Relaxed structures from a DFT study of the aqueous equilibrium [Hg(H2O)6]²⁺ + C6H4N3⁻ ⇌ [Hg(C6H5N3)(OH)(H2O)]⁺ + 4 H2O; ligand, in any protonation state: benzotriazole

They can include metastable forms and fragments. Learned potentials proposed many of the starting structures.

A dissolved species (6 C, 6 H, 1 Hg, 3 N and 1 O atoms, charge +1, singlet), relaxed in B3LYP-D4 in a continuum of water:
17
pbc="F F F"
Hg 1.395 -0.416 2.865
C -0.666 -0.841 -0.819
C -1.137 -0.343 -2.043
C -0.819 0.978 -2.317
C -0.061 1.778 -1.416
C 0.403 1.286 -0.208
C 0.083 -0.052 0.076
N 0.36 -0.871 1.148
N -0.152 -2.062 0.972
N -0.76 -2.053 -0.19
H -1.717 -0.962 -2.729
H -1.158 1.424 -3.255
H 0.157 2.812 -1.691
H 0.984 1.89 0.49
O 2.465 -0.005 4.479
H -1.23 -2.903 -0.513
H 1.852 0.34 5.151

A dissolved species (6 C, 8 H, 1 Hg, 3 N and 2 O atoms, charge +1, singlet), relaxed in B3LYP-D4 in a continuum of water:
20
pbc="F F F"
Hg 1.02 2.112 -1.309
C -0.824 -0.965 0.991
C -0.945 -2.302 1.4
C -0.058 -3.192 0.816
C 0.915 -2.779 -0.137
C 1.034 -1.459 -0.541
C 0.138 -0.552 0.048
N -0.041 0.804 -0.098
N -1.012 1.229 0.665
N -1.483 0.189 1.315
H -1.693 -2.612 2.131
H -0.102 -4.247 1.094
H 1.585 -3.53 -0.561
H 1.776 -1.13 -1.27
O -0.561 4.055 -0.283
O 2.074 3.331 -2.48
H 2.708 2.784 -2.973
H -1.187 3.506 0.22
H -2.256 0.32 1.972
H -1.091 4.436 -1.001

A dissolved species (6 C, 10 H, 1 Hg, 3 N and 3 O atoms, charge +1, singlet), relaxed in B3LYP-D4 in a continuum of water:
23
pbc="F F F"
Hg 0.617 -2.098 0.902
C -0.737 0.644 0.224
C -2.089 0.337 0.453
C -2.992 1.363 0.227
C -2.577 2.652 -0.211
C -1.246 2.962 -0.439
C -0.331 1.922 -0.211
N 1.029 1.816 -0.314
N 1.457 0.617 0.012
N 0.415 -0.098 0.338
H -2.395 -0.655 0.789
H -4.057 1.183 0.389
H -3.337 3.42 -0.371
H -0.921 3.947 -0.775
O 3.336 -1.568 0.792
O 0.688 -4.017 1.483
O 1.006 -2.644 -1.713
H 1.705 2.528 -0.599
H 3.686 -2.139 0.09
H 3.235 -0.696 0.372
H 0.389 -4.053 2.406
H 1.606 -1.957 -2.045
H 1.512 -3.467 -1.798

A dissolved species (6 C, 6 H, 1 Hg, 3 N and 1 O atoms, charge +1, singlet), relaxed in B3LYP-D4 in a continuum of water:
17
pbc="F F F"
Hg 1.504 1.753 2.239
C 0.103 0.055 0.052
C -0.911 0.93 -0.37
C -1.749 0.454 -1.365
C -1.591 -0.843 -1.929
C -0.592 -1.711 -1.519
C 0.257 -1.228 -0.51
N 1.333 -1.752 0.154
N 1.826 -0.921 1.041
N 1.101 0.167 0.993
H -1.021 1.923 0.069
H -2.556 1.09 -1.733
H -2.284 -1.161 -2.711
H -0.465 -2.706 -1.946
O 1.957 3.304 3.382
H 1.768 -2.671 0.037
H 1.319 3.318 4.117

A dissolved species with 12 outer waters (6 C, 34 H, 1 Hg, 3 N and 15 O atoms, charge +1, singlet), relaxed in B3LYP-D4 in a continuum of water:
59
pbc="F F F"
Hg -1.844 -1.062 0.784
C -2.79 1.326 -1.05
C -3.864 0.758 -1.757
C -4.399 1.531 -2.774
C -3.892 2.823 -3.088
C -2.835 3.391 -2.394
C -2.292 2.609 -1.36
N -1.268 2.797 -0.476
N -1.114 1.754 0.305
N -2.011 0.864 -0.019
H -4.243 -0.234 -1.511
H -5.236 1.141 -3.358
H -4.356 3.383 -3.903
H -2.444 4.381 -2.629
O 0.783 -0.657 0.459
O -1.873 -2.836 1.742
O -1.556 -1.752 -1.796
H -0.53 3.535 -0.416
H 1.21 -1.495 0.175
H 1.112 0.072 -0.117
H -0.977 -2.961 2.135
H -0.969 -1.048 -2.159
H -1.022 -2.575 -1.791
O 1.82 3.842 2.426
H 1.196 3.128 2.72
H 1.597 4.614 2.968
O -0.041 0.343 -2.82
H 0.68 0.708 -2.257
H 0.372 0.167 -3.678
O -0.225 -4.198 -1.49
H -0.068 -4.821 -2.215
H -0.954 -4.59 -0.935
O 1.576 -0.495 2.986
H 1.368 -1.409 3.264
H 1.301 -0.506 2.026
O 1.144 4.005 -0.186
H 1.415 4.041 0.771
H 1.517 4.794 -0.606
O 0.054 1.847 3.014
H 0.545 1.007 3.159
H -0.314 1.76 2.112
O 4.176 0.178 2.439
H 4.768 -0.545 2.696
H 3.27 -0.125 2.698
O 0.738 -3.208 2.723
H 1.166 -3.314 1.84
H 0.885 -4.045 3.187
O 1.822 1.395 -1.071
H 2.762 1.201 -0.831
H 1.649 2.318 -0.782
O -2.248 -4.913 0.121
H -2.138 -5.713 0.654
H -2.133 -4.15 0.759
O 4.35 0.777 -0.236
H 4.293 0.519 0.719
H 4.706 -0.003 -0.687
O 1.698 -3.211 0.132
H 2.59 -3.486 -0.127
H 1.074 -3.656 -0.498

A dissolved species with 12 outer waters (6 C, 30 H, 1 Hg, 3 N and 13 O atoms, charge +1, singlet), relaxed in B3LYP-D4 in a continuum of water:
53
pbc="F F F"
Hg -0.884 2.376 0.269
C -2.428 0.529 -1.75
C -3.504 1.34 -2.147
C -4.373 0.788 -3.074
C -4.186 -0.524 -3.595
C -3.127 -1.328 -3.208
C -2.244 -0.771 -2.267
N -1.114 -1.233 -1.652
N -0.623 -0.334 -0.837
N -1.389 0.727 -0.877
H -3.636 2.345 -1.742
H -5.228 1.372 -3.419
H -4.906 -0.903 -4.324
H -2.981 -2.334 -3.604
O -0.425 4.003 1.354
H -0.567 -2.158 -1.778
H -0.385 3.683 2.281
O -1.502 0.679 2.52
H -2.433 0.902 2.671
H -0.988 1.318 3.077
O 1.358 -2.666 2.345
H 1.962 -2.887 3.07
H 0.494 -2.415 2.773
O 0.848 -4.586 0.442
H 1.077 -3.932 1.147
H 1.596 -5.202 0.416
O 1.403 2.532 -1.364
H 1.853 3.117 -0.719
H 1.958 1.723 -1.403
O 3.004 0.167 -1.392
H 2.681 -0.101 -0.493
H 3.939 0.393 -1.278
O 2.219 4.093 0.806
H 1.261 4.231 1.033
H 2.659 4.948 0.917
O 2.344 1.823 2.46
H 2.084 1.069 1.879
H 2.426 2.599 1.864
O 1.687 -0.369 0.894
H 1.677 -1.201 1.427
H 0.853 -0.391 0.379
O -1.009 -1.886 3.368
H -1.738 -2.433 3.038
H -1.211 -0.969 3.054
O 0.076 2.513 3.738
H 0.962 2.247 3.368
H 0.195 2.625 4.692
O 0.379 -3.375 -1.966
H 0.584 -3.81 -1.1
H 1.23 -2.977 -2.279
O 2.675 -2.154 -2.853
H 2.587 -1.906 -3.786
H 2.808 -1.301 -2.372

A dissolved species with 12 outer waters (6 C, 36 H, 1 Hg, 3 N and 16 O atoms, charge +1, singlet), relaxed in B3LYP-D4 in a continuum of water:
62
pbc="F F F"
Hg -0.661 -1.341 1.079
C -2.285 1.241 0.351
C -3.297 1.217 1.325
C -4.203 2.266 1.291
C -4.116 3.306 0.325
C -3.123 3.333 -0.642
C -2.205 2.27 -0.609
N -1.114 1.944 -1.365
N -0.548 0.84 -0.943
N -1.23 0.401 0.081
H -3.358 0.414 2.061
H -5.011 2.298 2.025
H -4.859 4.107 0.349
H -3.053 4.126 -1.387
O 1.892 -0.333 1.103
O -0.37 -3.1 2.017
O 0.619 -2.069 -1.369
H -0.658 2.446 -2.178
H 2.447 -1.109 1.367
H 2.106 -0.161 0.161
H -0.105 -2.893 2.942
H 1.15 -1.263 -1.516
H 1.254 -2.767 -1.085
O -0.817 0.119 3.583
H -0.168 0.808 3.299
H -1.651 0.581 3.748
O 0.388 3.01 -3.361
H 1.151 3.131 -2.75
H 0.588 2.143 -3.795
O 2.309 2.895 -1.38
H 1.814 3.217 -0.579
H 3.159 3.36 -1.373
O 0.344 -5.362 0.847
H 0.633 -5.985 1.532
H 0.062 -4.538 1.34
O 3.291 -2.584 1.723
H 3.043 -3.15 0.952
H 4.255 -2.5 1.677
O 2.304 -4.023 -0.398
H 2.845 -4.564 -0.993
H 1.644 -4.64 0.02
O -1.739 -0.267 -4.026
H -1.883 -1 -3.376
H -2.071 -0.61 -4.869
O 2.406 0.166 -1.657
H 2.397 1.152 -1.556
H 3.323 -0.066 -1.866
O 0.935 0.424 -4.187
H 0.009 0.095 -4.097
H 1.382 0.2 -3.346
O 1.145 1.732 2.599
H 1.817 1.97 3.255
H 1.533 0.982 2.07
O -1.959 -2.27 -2.181
H -2.491 -1.981 -1.424
H -1.023 -2.24 -1.861
O 0.91 3.749 0.77
H -0.03 3.887 0.581
H 0.939 3.033 1.454
O 0.299 -2.176 4.578
H -0.22 -2.549 5.305
H -0.141 -1.32 4.359
